Relaxed structures from a DFT study of MoO adsorbed on Mo(110) precovered with 10.7 O per nm²

They can include metastable forms and reference structures, such as a clean host or a free molecule. Learned potentials proposed many of the starting structures, and made any amorphous part.

A slab (Mo65O13), relaxed in rev-vdW-DF2 with the first 32 atoms held:
78
Lattice="10.9074 0 0 -3.6358 10.2836 0 0 0 22.5" pbc="T T F"
Mo 0 0 6
Mo 2.727 0 6
Mo 5.454 0 6
Mo 8.181 0 6
Mo -0.909 2.571 6
Mo 1.818 2.571 6
Mo 4.545 2.571 6
Mo 7.272 2.571 6
Mo -1.818 5.142 6
Mo 0.909 5.142 6
Mo 3.636 5.142 6
Mo 6.363 5.142 6
Mo -2.727 7.713 6
Mo 0 7.713 6
Mo 2.727 7.713 6
Mo 5.454 7.713 6
Mo 0.909 1.285 8.226
Mo 3.636 1.285 8.226
Mo 6.363 1.285 8.226
Mo 9.089 1.285 8.226
Mo 0 3.856 8.226
Mo 2.727 3.856 8.226
Mo 5.454 3.856 8.226
Mo 8.181 3.856 8.226
Mo -0.909 6.427 8.226
Mo 1.818 6.427 8.226
Mo 4.545 6.427 8.226
Mo 7.272 6.427 8.226
Mo -1.818 8.998 8.226
Mo 0.909 8.998 8.226
Mo 3.636 8.998 8.226
Mo 6.363 8.998 8.226
Mo 0.892 5.085 10.39
Mo 3.676 5.111 10.443
Mo 9.092 5.13 10.448
Mo 2.756 7.729 10.417
Mo 5.458 0.019 10.457
Mo -0.894 2.546 10.481
Mo 1.851 2.541 10.476
Mo 4.557 2.576 10.488
Mo 7.284 2.571 10.477
Mo 6.37 5.141 10.489
Mo -2.676 7.679 10.483
Mo 0.014 7.704 10.472
Mo 5.49 7.695 10.473
Mo -3.581 10.241 10.497
Mo -0.869 10.257 10.513
Mo 4.577 10.276 10.489
Mo 1.83 6.321 12.399
Mo 0.016 3.724 12.625
Mo 1.027 1.201 12.742
Mo 9.208 1.19 12.731
Mo 3.745 1.296 12.748
Mo 6.478 1.28 12.73
Mo 2.731 3.837 12.749
Mo 8.228 3.761 12.712
Mo 7.303 6.322 12.663
Mo 4.546 6.428 12.735
Mo 3.793 9.017 12.661
Mo 5.472 3.833 12.756
Mo -0.859 6.312 12.765
Mo -1.638 8.898 12.758
Mo 6.586 8.889 12.752
Mo 1.218 9.021 12.793
O 2.358 0.237 13.893
O 10.548 0.235 13.914
O 7.783 0.309 13.909
O 5.076 0.374 13.944
O 1.318 2.905 13.896
O 4.061 2.947 13.95
O 6.816 2.897 13.922
O 9.562 2.854 13.886
O 8.625 5.434 13.891
O 5.89 5.505 13.896
O 5.081 8.078 13.877
O 2.936 5.751 14.034
O -0.561 7.829 14.21
Mo 1.297 7.235 14.498

A slab (Mo65O13), relaxed in rev-vdW-DF2 with the first 32 atoms held:
78
Lattice="10.9074 0 0 -3.6358 10.2836 0 0 0 22.5" pbc="T T F"
Mo 0 0 6
Mo 2.727 0 6
Mo 5.454 0 6
Mo 8.181 0 6
Mo -0.909 2.571 6
Mo 1.818 2.571 6
Mo 4.545 2.571 6
Mo 7.272 2.571 6
Mo -1.818 5.142 6
Mo 0.909 5.142 6
Mo 3.636 5.142 6
Mo 6.363 5.142 6
Mo -2.727 7.713 6
Mo 0 7.713 6
Mo 2.727 7.713 6
Mo 5.454 7.713 6
Mo 0.909 1.285 8.226
Mo 3.636 1.285 8.226
Mo 6.363 1.285 8.226
Mo 9.089 1.285 8.226
Mo 0 3.856 8.226
Mo 2.727 3.856 8.226
Mo 5.454 3.856 8.226
Mo 8.181 3.856 8.226
Mo -0.909 6.427 8.226
Mo 1.818 6.427 8.226
Mo 4.545 6.427 8.226
Mo 7.272 6.427 8.226
Mo -1.818 8.998 8.226
Mo 0.909 8.998 8.226
Mo 3.636 8.998 8.226
Mo 6.363 8.998 8.226
Mo 1.786 2.566 10.417
Mo 3.615 5.154 10.44
Mo 5.457 7.745 10.433
Mo 2.716 0.003 10.465
Mo 5.413 0.029 10.476
Mo 8.157 0.028 10.485
Mo 10.897 0.02 10.484
Mo 4.52 2.583 10.463
Mo 7.235 2.604 10.504
Mo 9.972 2.6 10.486
Mo 0.874 5.166 10.457
Mo 6.321 5.171 10.491
Mo 9.065 5.161 10.489
Mo -0.022 7.727 10.472
Mo 2.701 7.739 10.456
Mo 8.173 7.721 10.479
Mo 2.636 3.848 12.548
Mo 0.811 1.292 12.646
Mo 3.582 9.151 12.639
Mo 3.515 1.352 12.721
Mo 6.259 1.402 12.727
Mo 8.994 1.364 12.742
Mo -0.054 3.857 12.737
Mo -0.99 6.444 12.743
Mo 1.718 6.435 12.666
Mo 7.177 6.494 12.727
Mo 4.434 6.572 12.682
Mo -1.887 9.027 12.722
Mo 0.879 9 12.741
Mo 6.281 9.054 12.708
Mo 8.067 3.933 12.754
Mo 5.28 3.97 12.81
O -0.43 2.225 13.902
O 4.908 2.298 13.927
O 7.677 2.281 13.926
O -1.36 4.793 13.918
O 6.727 4.875 13.947
O -2.301 7.396 13.911
O 0.482 7.365 13.908
O 5.833 7.412 13.909
O -3.195 9.995 13.88
O -0.484 10.009 13.876
O 2.267 9.971 13.877
O 4.965 9.987 13.89
O 1.621 4.847 14.052
Mo 3.551 5.189 14.49

A slab (Mo65O13), relaxed in rev-vdW-DF2 with the first 32 atoms held:
78
Lattice="10.9074 0 0 -3.6358 10.2836 0 0 0 22.5" pbc="T T F"
Mo 0 0 6
Mo 2.727 0 6
Mo 5.454 0 6
Mo 8.181 0 6
Mo -0.909 2.571 6
Mo 1.818 2.571 6
Mo 4.545 2.571 6
Mo 7.272 2.571 6
Mo -1.818 5.142 6
Mo 0.909 5.142 6
Mo 3.636 5.142 6
Mo 6.363 5.142 6
Mo -2.727 7.713 6
Mo 0 7.713 6
Mo 2.727 7.713 6
Mo 5.454 7.713 6
Mo 0.909 1.285 8.226
Mo 3.636 1.285 8.226
Mo 6.363 1.285 8.226
Mo 9.089 1.285 8.226
Mo 0 3.856 8.226
Mo 2.727 3.856 8.226
Mo 5.454 3.856 8.226
Mo 8.181 3.856 8.226
Mo -0.909 6.427 8.226
Mo 1.818 6.427 8.226
Mo 4.545 6.427 8.226
Mo 7.272 6.427 8.226
Mo -1.818 8.998 8.226
Mo 0.909 8.998 8.226
Mo 3.636 8.998 8.226
Mo 6.363 8.998 8.226
Mo 5.47 0.01 10.446
Mo 0.922 5.128 10.435
Mo 3.66 5.125 10.425
Mo 9.085 5.123 10.446
Mo 2.744 7.706 10.435
Mo -0.895 2.553 10.477
Mo 1.842 2.563 10.478
Mo 4.562 2.564 10.469
Mo 7.276 2.568 10.475
Mo 6.375 5.129 10.469
Mo -2.678 7.677 10.494
Mo 0.048 7.679 10.458
Mo 5.469 7.693 10.478
Mo -0.859 10.25 10.494
Mo -3.594 10.254 10.5
Mo 4.567 10.277 10.477
Mo 0.011 3.717 12.642
Mo 3.771 9.034 12.642
Mo 1.002 1.154 12.729
Mo 3.715 1.224 12.718
Mo 9.177 1.224 12.743
Mo 6.444 1.282 12.704
Mo 2.699 3.785 12.659
Mo 8.211 3.781 12.704
Mo 5.434 3.87 12.743
Mo -0.806 6.265 12.734
Mo 1.943 6.339 12.652
Mo 7.356 6.374 12.718
Mo 4.603 6.477 12.659
Mo 1.095 8.955 12.735
Mo 6.518 8.955 12.729
Mo -1.594 8.84 12.775
O 2.328 0.217 13.909
O 5.043 0.305 13.896
O 7.748 0.328 13.898
O 10.498 0.29 13.934
O 1.328 2.872 13.865
O 4.019 2.925 13.876
O 6.781 2.918 13.902
O 9.545 2.87 13.898
O 8.664 5.427 13.896
O 5.854 5.52 13.876
O 7.844 8.017 13.909
O 5.006 8.075 13.865
Mo 0.414 7.418 14.63
O 1.905 6.366 14.65

A slab (Mo65O13), relaxed in rev-vdW-DF2 with the first 32 atoms held:
78
Lattice="10.9074 0 0 -3.6358 10.2836 0 0 0 22.5" pbc="T T F"
Mo 0 0 6
Mo 2.727 0 6
Mo 5.454 0 6
Mo 8.181 0 6
Mo -0.909 2.571 6
Mo 1.818 2.571 6
Mo 4.545 2.571 6
Mo 7.272 2.571 6
Mo -1.818 5.142 6
Mo 0.909 5.142 6
Mo 3.636 5.142 6
Mo 6.363 5.142 6
Mo -2.727 7.713 6
Mo 0 7.713 6
Mo 2.727 7.713 6
Mo 5.454 7.713 6
Mo 0.909 1.285 8.226
Mo 3.636 1.285 8.226
Mo 6.363 1.285 8.226
Mo 9.089 1.285 8.226
Mo 0 3.856 8.226
Mo 2.727 3.856 8.226
Mo 5.454 3.856 8.226
Mo 8.181 3.856 8.226
Mo -0.909 6.427 8.226
Mo 1.818 6.427 8.226
Mo 4.545 6.427 8.226
Mo 7.272 6.427 8.226
Mo -1.818 8.998 8.226
Mo 0.909 8.998 8.226
Mo 3.636 8.998 8.226
Mo 6.363 8.998 8.226
Mo 1.833 2.538 10.426
Mo 4.573 2.548 10.444
Mo 9.984 2.542 10.419
Mo -1.802 5.121 10.441
Mo 0.918 5.116 10.422
Mo 6.362 5.138 10.445
Mo 3.656 5.173 10.432
Mo 8.197 0.009 10.469
Mo 7.277 2.563 10.476
Mo -2.697 7.688 10.486
Mo 0.046 7.66 10.533
Mo 2.771 7.691 10.481
Mo 5.473 7.699 10.536
Mo -0.859 10.25 10.506
Mo -3.595 10.268 10.477
Mo 1.845 10.263 10.492
Mo 2.788 3.784 12.501
Mo -0.049 3.724 12.639
Mo 5.477 3.931 12.625
Mo 0.968 1.232 12.727
Mo 9.175 1.268 12.717
Mo 8.174 3.818 12.662
Mo 1.746 6.085 12.711
Mo -0.883 6.321 12.739
Mo 7.398 6.372 12.675
Mo 1.157 8.879 12.719
Mo 6.559 9.012 12.736
Mo 3.873 9.165 12.698
Mo 3.683 1.219 12.775
Mo 6.342 1.32 12.777
Mo -1.629 8.923 12.753
Mo 4.32 6.596 12.912
O 5.809 5.612 13.742
O 2.699 7.617 13.697
O 2.283 0.246 13.94
O 5.019 0.26 13.927
O 10.486 0.359 13.94
O 7.735 0.454 13.947
O 6.737 3.017 13.867
O 9.463 2.951 13.925
O -0.276 7.903 13.869
O 7.855 7.975 13.887
O 5.138 8.201 13.92
O 0.468 5.146 14.121
O 3.444 2.798 14.245
Mo 1.572 3.365 14.531

A slab (Mo65O13), relaxed in rev-vdW-DF2 with the first 32 atoms held:
78
Lattice="10.9074 0 0 -3.6358 10.2836 0 0 0 22.5" pbc="T T F"
Mo 0 0 6
Mo 2.727 0 6
Mo 5.454 0 6
Mo 8.181 0 6
Mo -0.909 2.571 6
Mo 1.818 2.571 6
Mo 4.545 2.571 6
Mo 7.272 2.571 6
Mo -1.818 5.142 6
Mo 0.909 5.142 6
Mo 3.636 5.142 6
Mo 6.363 5.142 6
Mo -2.727 7.713 6
Mo 0 7.713 6
Mo 2.727 7.713 6
Mo 5.454 7.713 6
Mo 0.909 1.285 8.226
Mo 3.636 1.285 8.226
Mo 6.363 1.285 8.226
Mo 9.089 1.285 8.226
Mo 0 3.856 8.226
Mo 2.727 3.856 8.226
Mo 5.454 3.856 8.226
Mo 8.181 3.856 8.226
Mo -0.909 6.427 8.226
Mo 1.818 6.427 8.226
Mo 4.545 6.427 8.226
Mo 7.272 6.427 8.226
Mo -1.818 8.998 8.226
Mo 0.909 8.998 8.226
Mo 3.636 8.998 8.226
Mo 6.363 8.998 8.226
Mo 6.343 5.119 10.412
Mo 5.419 7.737 10.436
Mo -2.708 7.757 10.399
Mo 2.72 0.018 10.5
Mo 8.135 0.023 10.478
Mo 10.888 0.026 10.483
Mo 1.802 2.598 10.502
Mo 4.519 2.581 10.452
Mo 7.218 2.578 10.454
Mo 9.97 2.606 10.497
Mo 0.887 5.159 10.495
Mo 3.628 5.155 10.47
Mo 9.069 5.182 10.465
Mo -0.001 7.715 10.492
Mo 2.697 7.73 10.457
Mo 1.797 10.28 10.47
Mo 7.206 6.615 12.517
Mo 4.539 6.48 12.568
Mo 6.311 9.151 12.646
Mo 0.788 1.343 12.745
Mo 3.539 1.264 12.683
Mo 6.182 1.371 12.703
Mo 8.978 1.387 12.722
Mo 2.68 3.798 12.691
Mo 8.025 3.909 12.651
Mo -1.911 9.016 12.734
Mo 0.846 9.002 12.737
Mo 3.611 9.034 12.725
Mo -0.154 3.922 12.785
Mo 1.807 6.394 12.754
Mo -0.994 6.495 12.759
Mo 5.357 4.012 12.859
O 2.27 2.209 13.9
O -0.523 2.268 13.933
O 7.595 2.304 13.864
O 1.38 4.746 13.894
O 0.464 7.347 13.918
O 3.304 7.318 13.858
O -3.218 9.975 13.904
O -0.477 9.954 13.904
O 2.259 10.005 13.868
O 4.99 9.987 13.879
O -1.604 4.839 14.047
O -2.378 7.312 14.011
Mo 7.233 5.364 14.556
O 5.763 4.312 14.849

A slab (Mo64O12), relaxed in rev-vdW-DF2 with the first 32 atoms held:
76
Lattice="10.9074 0 0 -3.6358 10.2836 0 0 0 22.5" pbc="T T F"
Mo 0 0 6
Mo 2.727 0 6
Mo 5.454 0 6
Mo 8.181 0 6
Mo -0.909 2.571 6
Mo 1.818 2.571 6
Mo 4.545 2.571 6
Mo 7.272 2.571 6
Mo -1.818 5.142 6
Mo 0.909 5.142 6
Mo 3.636 5.142 6
Mo 6.363 5.142 6
Mo -2.727 7.713 6
Mo 0 7.713 6
Mo 2.727 7.713 6
Mo 5.454 7.713 6
Mo 0.909 1.285 8.226
Mo 3.636 1.285 8.226
Mo 6.363 1.285 8.226
Mo 9.089 1.285 8.226
Mo 0 3.856 8.226
Mo 2.727 3.856 8.226
Mo 5.454 3.856 8.226
Mo 8.181 3.856 8.226
Mo -0.909 6.427 8.226
Mo 1.818 6.427 8.226
Mo 4.545 6.427 8.226
Mo 7.272 6.427 8.226
Mo -1.818 8.998 8.226
Mo 0.909 8.998 8.226
Mo 3.636 8.998 8.226
Mo 6.363 8.998 8.226
Mo 1.817 2.577 10.448
Mo 3.634 5.134 10.446
Mo 0.881 5.176 10.429
Mo 2.699 7.722 10.45
Mo 5.406 0.024 10.473
Mo 8.148 0.02 10.495
Mo 10.892 0.004 10.481
Mo 4.517 2.583 10.47
Mo 7.235 2.608 10.487
Mo 9.987 2.591 10.481
Mo 6.345 5.148 10.484
Mo 9.076 5.161 10.479
Mo -0.026 7.727 10.458
Mo 5.435 7.718 10.464
Mo 8.179 7.713 10.477
Mo -0.907 10.28 10.471
Mo 0.832 1.246 12.64
Mo 2.63 3.921 12.554
Mo 1.836 6.43 12.573
Mo 4.491 6.585 12.628
Mo 3.585 9.121 12.649
Mo 8.959 1.35 12.734
Mo 6.252 1.432 12.704
Mo -0.033 3.793 12.671
Mo 8.086 3.929 12.719
Mo 7.227 6.526 12.721
Mo -1.884 8.972 12.719
Mo 0.894 9.002 12.724
Mo 6.305 9.061 12.741
Mo 3.448 1.283 12.793
Mo 5.36 4.003 12.803
Mo -0.899 6.381 12.75
O 3.954 2.962 13.819
O 2.265 10.055 13.843
O -0.444 2.18 13.859
O 7.635 2.292 13.909
O -1.311 4.729 13.886
O 6.733 4.876 13.909
O -2.231 7.333 13.922
O 0.602 7.302 13.853
O 5.826 7.413 13.889
O -3.175 9.959 13.897
O -0.46 9.959 13.903
O 4.949 9.976 13.897
